Relaxed structures from a DFT study of antisite disorder in Al8Mo3 (C2/m); long-range order parameter 0.75, where 1 is ordered and 0 random

They can include metastable forms, forms that only their symmetry keeps from distorting, and reference structures, such as a clean host or a free molecule. Many lattices were held, and may come from another functional. Learned potentials proposed many of the starting structures, and made any amorphous part.

A periodic cell (144 Al and 54 Mo atoms), relaxed in PBEsol with the lattice free:
198
Lattice="-2.5267 -8.8236 -10.0868 -13.9463 5.2835 0.2883 2.1279 10.5649 -10.1603" pbc="T T T"
Mo -0.419 1.772 -20.178
Mo -9.86 5.273 -19.819
Al -7.768 3.58 -19.232
Al -1.172 3.593 -18.403
Al -10.507 7.133 -18.117
Al -3.899 3.572 -17.54
Mo -8.294 1.754 -17.301
Al -8.578 5.332 -17.309
Al -13.223 7.005 -17.139
Mo -1.984 1.779 -16.801
Mo -2.025 5.321 -16.708
Mo -6.61 3.562 -16.487
Mo -11.331 5.205 -16.527
Mo -6.67 6.998 -16.352
Mo -11.345 8.884 -16.431
Al -4.68 1.746 -15.744
Al -0.098 3.579 -15.715
Al -4.689 5.252 -15.748
Al -9.474 3.505 -15.554
Al -9.453 6.948 -15.37
Al -14.125 1.744 -15.325
Mo -14.09 5.19 -15.282
Mo -2.852 -0.082 -14.873
Al -2.638 3.459 -14.797
Al -7.291 1.47 -14.734
Al -7.559 5.218 -14.578
Al -2.75 6.947 -14.644
Al -7.401 8.781 -14.583
Al -12.114 3.557 -14.536
Al -11.997 6.993 -14.53
Al -12.033 10.379 -14.313
Mo -5.343 -0.224 -13.87
Mo -0.786 1.603 -13.926
Al -10.354 1.693 -13.805
Al -5.597 3.502 -13.838
Al -5.473 6.884 -13.829
Mo -0.897 5.193 -13.577
Mo -10.007 8.755 -13.491
Mo -14.841 -0.031 -13.251
Mo -14.825 3.531 -13.348
Mo -10.11 5.136 -13.329
Mo -3.824 1.716 -13.049
Al -3.523 -1.76 -12.867
Mo -8.523 -0.112 -12.897
Al -3.651 8.857 -12.882
Mo -8.369 10.624 -12.903
Al -3.706 -5.146 -12.783
Al -8.161 -3.326 -12.77
Al -8.331 3.251 -12.787
Al -3.61 5.045 -12.774
Al 0.97 6.938 -12.816
Mo -13.135 8.645 -12.717
Al -12.992 -1.782 -12.558
Al -12.823 5.286 -12.611
Al -8.317 6.956 -12.58
Al -12.986 1.757 -12.54
Al -1.839 0.194 -12.017
Al -6.439 1.325 -11.998
Al -1.835 3.178 -11.956
Al -6.304 -5.035 -11.905
Al -1.737 -3.514 -11.9
Al -11.017 0.069 -11.881
Al -1.769 6.97 -11.911
Al -6.394 8.769 -11.93
Al -6.459 -1.476 -11.78
Al -6.311 5.233 -11.831
Al -11.076 7.203 -11.701
Al -11.159 10.263 -11.681
Al -11.026 -3.661 -11.635
Al -10.982 3.359 -11.643
Al -15.704 -1.704 -11.478
Mo -4.635 3.198 -11.164
Al -4.364 0.033 -10.999
Al 0.172 5.069 -11.018
Al -4.438 7.033 -10.964
Al 0.218 8.779 -11.006
Al -4.38 10.685 -11.032
Al -4.433 -6.926 -10.911
Al -8.96 -5.074 -10.887
Al -8.985 8.893 -10.876
Al -4.417 -3.368 -10.829
Al -8.995 -1.704 -10.773
Al -9.137 1.492 -10.797
Al -13.692 3.578 -10.785
Al -9.042 5.198 -10.799
Al -9.113 12.224 -10.783
Al -13.706 6.987 -10.681
Al -13.815 -3.545 -10.61
Al -13.799 0.08 -10.644
Mo -2.448 -1.722 -10.263
Mo -7.023 10.654 -10.26
Mo -2.536 5.189 -10.164
Mo -7.093 -6.921 -10.093
Al -7.098 3.167 -10.12
Mo -2.479 8.805 -10.146
Mo -2.527 -5.193 -9.966
Mo -7.032 -3.405 -10.044
Mo -7.151 7.119 -9.977
Al -11.853 -1.614 -9.943
Mo -2.548 1.643 -9.896
Mo -11.724 5.241 -9.916
Mo -11.852 12.244 -9.862
Mo -11.816 1.689 -9.81
Mo -7.27 0.022 -9.703
Mo -11.904 8.713 -9.639
Al -5.301 5.162 -9.295
Al -0.617 6.947 -9.272
Al -5.209 8.919 -9.263
Al -0.58 10.626 -9.267
Mo -10.214 -3.461 -9.161
Al -0.648 -0.159 -9.171
Al -0.663 3.373 -9.171
Al -5.255 -5.139 -9.096
Al -9.829 7.106 -9.058
Al -5.291 -1.656 -9.036
Al -5.19 1.56 -9.039
Al -9.969 3.465 -8.956
Al -14.571 1.955 -8.883
Al -9.989 10.479 -8.94
Al -9.93 14.016 -8.945
Al -14.625 -1.693 -8.779
Al -9.909 -0.033 -8.825
Al -3.441 3.496 -8.362
Al -3.297 6.95 -8.427
Al -3.277 10.718 -8.398
Al 1.407 8.754 -8.305
Al -8.086 -5.047 -8.246
Al -7.929 5.229 -8.233
Al -7.778 9.089 -8.229
Al -3.197 -3.184 -8.115
Al -8.164 -1.95 -8.147
Al -3.157 -0.31 -8.075
Al -7.852 12.022 -8.091
Al -7.992 1.783 -8.003
Al -12.614 6.814 -7.999
Al -12.683 10.513 -8.037
Al -12.641 0.13 -7.893
Al -12.665 3.537 -7.945
Al -5.971 7.089 -7.467
Al -1.331 8.828 -7.517
Al -1.41 5.151 -7.394
Al -1.464 1.655 -7.315
Al -6.064 -3.421 -7.216
Al -6.007 3.469 -7.232
Al -10.647 5.277 -7.153
Al -6.092 -0.012 -7.146
Al -10.7 1.794 -7.061
Al -10.814 8.765 -7.105
Al -10.7 12.253 -7.092
Al -10.701 -1.882 -7.036
Mo -1.13 -1.783 -6.997
Al -15.376 0.177 -6.986
Mo -3.984 8.81 -6.777
Mo -4.132 1.754 -6.557
Mo 0.47 3.404 -6.637
Mo -4.147 5.309 -6.585
Mo 0.477 6.964 -6.65
Mo -8.842 3.554 -6.396
Mo -4.333 -1.746 -6.28
Mo -8.837 0.005 -6.334
Al -8.838 7.136 -6.316
Mo -8.901 10.446 -6.243
Al -13.385 1.754 -5.8
Al -13.441 5.302 -5.847
Al -2.174 7.03 -5.799
Al -2.288 3.413 -5.529
Al -6.811 5.25 -5.54
Al -6.875 8.882 -5.482
Al -2.433 -3.485 -5.369
Al -2.44 -0.014 -5.361
Al -6.923 -1.638 -5.329
Al -11.512 -0.049 -5.255
Al -6.926 1.803 -5.31
Al -11.497 3.548 -5.093
Al -11.654 7.066 -5.12
Al -4.851 7.226 -4.778
Al -0.161 5.209 -4.694
Al -4.882 3.524 -4.585
Al -4.936 0.134 -4.469
Al -9.432 1.906 -4.378
Al -0.32 1.93 -4.429
Al -9.606 5.191 -4.397
Al -9.79 8.844 -4.367
Al -14.313 3.536 -4.067
Al -3.028 5.484 -3.832
Al -7.733 6.918 -3.583
Mo -7.516 3.774 -3.477
Mo -3.004 1.823 -3.368
Mo -3.041 -1.752 -3.339
Mo -7.665 0.156 -3.277
Mo -12.357 1.769 -3.159
Mo -12.357 5.319 -3.161
Al -1.164 0.072 -2.642
Al -5.732 1.935 -2.634
Al -10.501 3.562 -2.4
Al -3.866 0.066 -1.731
Al -8.486 2.058 -1.677
Al -13.207 3.512 -1.428

A periodic cell (144 Al and 54 Mo atoms), relaxed in PBEsol with the lattice free:
198
Lattice="-7.1013 -7.2074 -9.9111 -9.176 10.8469 0.1396 6.6265 9.0331 -10.1511" pbc="T T T"
Mo -0.564 1.849 -19.986
Mo -5.113 7.226 -19.854
Al -7.762 10.955 -19.063
Al -3.237 5.419 -19.023
Al -1.286 3.772 -18.279
Al -5.807 5.469 -18.077
Al -5.842 9.044 -18.14
Al -10.425 10.874 -18.134
Al -8.504 9.02 -17.275
Al -3.908 3.67 -17.23
Al -3.942 7.236 -17.156
Al -8.549 12.729 -17.15
Mo -1.963 1.861 -16.494
Mo -6.599 3.67 -16.484
Mo -6.627 7.235 -16.464
Mo -2.029 9.052 -16.465
Mo -6.633 10.886 -16.533
Mo -2.082 5.455 -16.427
Mo -11.227 9.127 -16.438
Al -6.623 14.488 -15.998
Al -4.679 1.945 -15.506
Al -0.203 7.133 -15.533
Al -9.277 10.747 -15.521
Al -0.264 3.778 -15.431
Al -9.326 7.231 -15.364
Al -4.779 9.082 -15.399
Al -4.745 12.594 -15.378
Mo -4.757 5.396 -15.261
Al -2.748 0.032 -14.673
Al -7.352 1.982 -14.584
Al -2.852 7.201 -14.572
Al -7.33 9.002 -14.555
Al -2.857 10.89 -14.633
Al -2.772 3.696 -14.528
Al -7.392 5.451 -14.474
Al 1.779 5.673 -14.473
Al -11.922 7.232 -14.483
Al -7.304 12.468 -14.436
Al -0.986 9.067 -13.879
Al -5.519 0.156 -13.78
Al -0.878 1.694 -13.821
Mo -5.372 3.707 -13.564
Mo -10.112 9.061 -13.581
Mo -10.086 5.498 -13.371
Mo -0.929 5.571 -13.365
Mo -5.502 7.206 -13.407
Mo 3.661 7.247 -13.444
Mo -5.482 10.835 -13.386
Mo -5.589 14.471 -13.42
Mo 0.791 10.832 -12.98
Al -3.652 -1.783 -12.902
Al 0.932 3.676 -12.857
Mo -8.491 3.567 -12.755
Al -3.63 1.821 -12.652
Al 0.993 7.405 -12.656
Al -3.695 9.027 -12.668
Al -8.228 10.71 -12.733
Al -3.683 12.701 -12.709
Al -8.21 -0.035 -12.643
Al -12.705 5.501 -12.62
Al -3.587 5.478 -12.645
Al -8.264 7.332 -12.612
Al -3.646 16.226 -12.582
Al -6.273 -1.816 -12.126
Mo -1.853 10.877 -12.117
Mo -1.767 -0.087 -11.975
Al -6.449 2.033 -11.754
Al -1.739 3.573 -11.819
Al -6.517 5.246 -11.775
Al 2.829 5.459 -11.807
Al -6.377 9.001 -11.759
Al 2.833 9.373 -11.822
Al -6.371 12.623 -11.777
Al -11.02 3.602 -11.692
Al -1.748 7.427 -11.738
Al -1.767 14.289 -11.724
Al -10.834 7.477 -11.606
Al -4.402 -3.534 -10.977
Al 0.092 1.653 -10.978
Al -4.373 -0.055 -10.906
Al -4.444 3.665 -10.866
Al 0.182 5.479 -10.938
Al 4.731 7.216 -10.922
Al 0.134 9.28 -10.897
Al 0.11 12.492 -10.927
Al -9.213 -1.977 -10.804
Mo -13.576 3.791 -10.766
Al -9.06 5.385 -10.796
Al -4.436 7.2 -10.85
Mo -9.004 9.211 -10.773
Al -4.362 10.861 -10.815
Al -4.438 14.422 -10.826
Al -9.053 1.894 -10.711
Al -7.069 -3.333 -10.058
Al -7.079 -0.093 -10.12
Mo -7.173 14.404 -10.103
Mo -2.487 5.465 -10.033
Mo -7.09 7.213 -9.974
Mo 2.047 7.283 -10.041
Mo -7.067 10.823 -10.005
Mo -2.554 16.195 -9.979
Mo -2.588 1.879 -9.909
Mo -11.714 5.494 -9.936
Mo -2.578 9.027 -9.859
Mo -2.703 -1.856 -9.773
Mo 1.958 10.887 -9.831
Mo -2.62 12.646 -9.832
Mo -11.73 1.799 -9.733
Mo -7.211 3.688 -9.727
Al 3.951 9.185 -9.267
Al -0.621 3.619 -9.239
Al -5.275 1.857 -9.083
Al -5.275 5.438 -9.062
Al -9.847 7.298 -9.07
Al -0.599 7.267 -9.142
Al -5.233 8.996 -9.094
Al -0.723 10.894 -9.075
Al -5.287 12.677 -9.06
Al -0.682 14.366 -9.11
Al -5.206 -1.809 -9.005
Al -14.5 5.5 -9.033
Al -9.952 10.805 -9.029
Al -5.316 16.172 -9.004
Al -9.825 -0.042 -8.913
Al -9.858 3.681 -8.927
Al 1.276 9.063 -8.269
Al -3.339 0.022 -8.162
Al -3.293 3.703 -8.222
Al 1.353 5.292 -8.199
Al -3.288 7.195 -8.193
Al -7.979 9.052 -8.22
Al -3.337 10.811 -8.173
Al -7.873 12.628 -8.19
Al -7.909 1.764 -8.105
Al -7.93 5.528 -8.091
Al -3.4 14.449 -8.145
Al -7.91 -1.793 -8.039
Al -12.537 3.787 -8.045
Al -12.561 7.046 -7.969
Al 3.195 7.318 -7.419
Al -1.397 1.79 -7.35
Al -1.316 5.45 -7.274
Al -1.394 9.063 -7.313
Al -6.007 10.768 -7.291
Al -1.432 12.654 -7.252
Al -5.984 3.687 -7.206
Al -6.006 7.235 -7.235
Al -10.695 8.928 -7.159
Al -5.957 -3.651 -7.145
Al -5.997 0.02 -7.088
Al -10.594 1.841 -7.132
Al -10.551 5.502 -7.104
Mo -6.071 14.301 -7.005
Mo 0.502 7.341 -6.559
Mo -4.123 -1.794 -6.486
Mo -4.04 1.851 -6.55
Mo -4.06 5.445 -6.451
Mo -4.119 8.986 -6.513
Mo -4.118 12.562 -6.509
Al 0.524 3.441 -6.399
Mo -8.709 3.668 -6.413
Mo -8.731 7.298 -6.383
Al -8.786 10.657 -6.225
Al 2.388 5.487 -5.64
Al -2.247 3.599 -5.504
Al -2.201 7.336 -5.516
Al -2.252 10.836 -5.468
Al -2.219 -0.123 -5.361
Al -6.836 1.926 -5.447
Al -6.841 5.51 -5.319
Al -6.805 8.841 -5.282
Al -6.699 12.421 -5.333
Al -11.416 7.342 -5.137
Al -0.202 5.423 -4.718
Al -4.836 3.565 -4.573
Al -4.696 0.021 -4.497
Al -0.274 1.71 -4.472
Al -4.894 7.237 -4.487
Al -4.715 10.712 -4.515
Al -9.463 5.496 -4.412
Al -9.432 8.877 -4.235
Mo 1.689 3.509 -3.913
Al -3.073 5.454 -3.747
Mo -2.803 1.79 -3.612
Mo -7.59 3.619 -3.461
Mo -2.964 8.865 -3.396
Al -7.464 10.78 -3.377
Mo -7.592 7.147 -3.224
Mo -1.231 3.673 -2.87
Al -1.157 0.006 -2.536
Al -5.711 5.35 -2.534
Al -5.69 8.949 -2.486
Al 0.795 1.886 -1.878
Al -3.897 3.39 -1.734
Al -3.836 7.124 -1.617
Al -8.3 9.087 -1.532
Mo -1.68 2.097 -0.835
Al -6.508 7.155 -0.7

A periodic cell (144 Al and 54 Mo atoms), relaxed in PBEsol with the lattice free:
198
Lattice="-2.5534 -8.9184 -10.1247 -13.7701 5.3192 0.2236 6.6658 8.9128 -10.2582" pbc="T T T"
Mo -5.055 3.607 -20.147
Al -7.9 3.704 -19.251
Al 1.397 0.159 -19.21
Al -1.097 3.417 -18.575
Al -5.964 1.878 -18.383
Al -1.259 0.161 -18.235
Al 3.41 1.878 -18.161
Al -10.498 3.638 -18.197
Al -5.869 5.292 -18.193
Al -3.971 3.532 -17.499
Al 0.606 -1.699 -17.402
Al -3.995 0.099 -17.364
Al -8.661 1.76 -17.366
Al 0.703 1.855 -17.317
Al -8.545 5.266 -17.07
Mo -2.104 5.198 -16.696
Mo 2.546 -0.022 -16.602
Mo -2.136 1.865 -16.586
Mo 2.537 3.557 -16.576
Al -6.73 3.444 -16.204
Al -6.696 7.042 -16.085
Al -0.237 -3.502 -15.623
Al -4.82 -1.773 -15.56
Al -0.157 3.64 -15.599
Al -0.236 -0.015 -15.52
Al -4.709 5.293 -15.478
Al -9.347 0.117 -15.439
Al -4.775 1.654 -15.404
Al -9.52 3.431 -15.333
Al -9.493 7.123 -15.253
Al 1.837 5.42 -14.908
Al -2.804 -3.503 -14.765
Mo -2.803 3.497 -14.796
Al -2.807 7.167 -14.782
Al 1.753 -1.826 -14.727
Al -2.802 -0.092 -14.654
Al 1.745 1.759 -14.685
Al -12.002 0.05 -14.501
Al -7.386 1.589 -14.454
Al -7.409 9.13 -14.522
Al -7.517 5.272 -14.363
Mo -0.942 -5.388 -13.723
Mo -5.539 -3.645 -13.654
Mo -0.957 5.365 -13.723
Mo -0.95 1.832 -13.575
Mo -5.543 3.512 -13.57
Mo 3.635 3.749 -13.62
Mo -5.564 7.12 -13.595
Mo -0.944 -1.844 -13.54
Mo -5.532 -0.065 -13.483
Mo -10.141 1.675 -13.373
Mo -10.111 5.258 -13.342
Al 0.899 7.115 -13.177
Al 0.969 3.729 -12.989
Al 5.476 5.627 -12.957
Al -3.733 9.183 -12.962
Al 0.965 -0.055 -12.886
Al -3.669 5.335 -12.937
Al -3.656 -1.892 -12.81
Al -8.272 -0.156 -12.75
Al -3.641 1.776 -12.837
Al -8.221 7.263 -12.76
Al -12.843 1.7 -12.673
Al -8.258 3.447 -12.72
Al 2.845 1.849 -12.053
Al -1.9 7.154 -12.094
Al 2.958 5.844 -11.966
Al -1.781 -3.698 -11.879
Al -6.299 -1.889 -11.888
Al -11.078 -0.41 -11.945
Al -1.776 -0.029 -11.941
Al -1.766 3.692 -11.947
Al -6.326 5.363 -11.875
Al -6.21 9.252 -11.912
Al -6.364 1.749 -11.791
Al -10.905 3.418 -11.634
Al 0.127 8.877 -11.234
Al 0.206 1.813 -11.122
Al 0.101 5.596 -11.076
Al -4.471 7.212 -11.078
Al -9.025 -1.953 -10.989
Al 0.161 -1.819 -11.015
Al -13.717 -0.383 -10.952
Al -4.383 -0.039 -10.99
Al -4.385 3.586 -10.985
Mo 4.944 7.411 -10.959
Al -8.986 9.067 -10.981
Al -4.431 -3.762 -10.946
Al -9.02 1.609 -10.878
Al -8.971 5.43 -10.913
Mo -4.293 10.877 -10.892
Al -13.595 -3.545 -10.846
Al 2.087 3.818 -10.394
Mo -2.454 1.815 -10.258
Al 2.042 10.493 -10.299
Al -2.626 -5.79 -10.21
Mo -7.103 -3.633 -10.199
Mo -7.06 7.269 -10.189
Al -2.517 9.09 -10.213
Mo -2.494 -1.799 -10.114
Mo -7.128 -0.163 -10.081
Mo -11.669 5.34 -10.055
Mo -2.586 5.442 -10.016
Mo -2.757 -8.603 -9.883
Mo -11.791 -1.875 -9.862
Al -11.821 1.276 -9.922
Al -7.156 3.684 -9.904
Mo 1.928 7.367 -9.917
Mo -7.233 10.741 -9.863
Mo -5.132 -5.891 -9.358
Al -0.592 0.069 -9.275
Al 3.917 5.573 -9.261
Al -0.648 10.751 -9.282
Al -0.736 -3.774 -9.222
Al -5.165 -1.849 -9.224
Al -5.233 1.733 -9.18
Al -0.67 3.607 -9.226
Al -5.2 5.476 -9.183
Al -9.872 7.184 -9.192
Al -5.255 9.062 -9.171
Al -9.796 -3.648 -9.094
Al -9.791 -0.263 -9.105
Al -9.729 3.596 -9.102
Al -0.656 7.244 -9.143
Al -14.398 -1.93 -8.803
Al -3.381 -3.879 -8.397
Al 1.338 1.858 -8.43
Al -3.163 0.132 -8.278
Al -7.915 1.652 -8.288
Al -3.176 3.436 -8.276
Al -12.42 3.498 -8.297
Al 1.287 5.41 -8.293
Mo -7.832 5.718 -8.264
Al -7.795 -2.017 -8.219
Al -3.291 7.264 -8.232
Al -7.971 8.798 -8.219
Al -12.564 -0.328 -7.864
Al -5.902 -3.809 -7.483
Al -1.45 -1.835 -7.525
Al -5.984 -0.1 -7.357
Al -6.075 3.607 -7.365
Al 3.139 3.622 -7.383
Al -10.6 1.64 -7.287
Mo -1.191 1.793 -7.259
Al -10.486 5.398 -7.335
Al -1.433 5.4 -7.342
Al -5.899 7.228 -7.264
Al -10.544 -1.913 -7.211
Al -1.345 -5.381 -7.097
Mo -4.11 -1.859 -6.781
Mo 0.553 -0.031 -6.762
Mo -4.096 5.346 -6.654
Mo -8.709 -0.111 -6.604
Mo -8.708 3.487 -6.594
Mo 0.497 3.607 -6.617
Mo 0.444 7.186 -6.603
Mo -13.253 1.813 -6.519
Mo -4.255 1.856 -6.538
Mo -4.138 9.001 -6.516
Mo -8.733 10.643 -6.475
Al -8.652 7.197 -6.179
Al -2.323 -3.526 -5.56
Al -2.366 -0.006 -5.642
Al -6.828 1.663 -5.562
Al -11.377 3.542 -5.648
Al -6.881 -1.909 -5.535
Al -2.258 3.586 -5.537
Al -6.788 5.357 -5.533
Al -11.477 7.054 -5.37
Al -11.441 0.025 -5.293
Al -0.402 -1.78 -4.961
Mo -4.889 3.538 -4.755
Al -4.881 -0.113 -4.739
Al -9.343 1.736 -4.671
Al -0.255 1.655 -4.692
Mo -9.429 5.166 -4.679
Al -4.843 7.129 -4.583
Mo -2.984 -1.772 -3.78
Mo -7.512 3.575 -3.681
Mo -7.534 7.057 -3.665
Mo -3.016 1.727 -3.65
Al -12.244 2.121 -3.601
Mo -12.185 4.999 -3.582
Mo -7.593 -0.025 -3.514
Al -1.099 -0.26 -2.994
Al -5.672 1.75 -2.918
Al -1.092 3.502 -2.943
Mo -10.493 6.877 -2.855
Al -5.644 5.291 -2.802
Al -10.179 3.551 -2.652
Al 0.732 1.44 -2.071
Al -3.818 -0.276 -1.931
Mo -8.288 1.854 -1.859
Al -3.724 3.429 -1.792
Al -8.467 5.395 -1.809
Al -12.968 3.662 -1.411
Al -2.007 1.494 -1.222
Al -6.496 3.586 -0.898
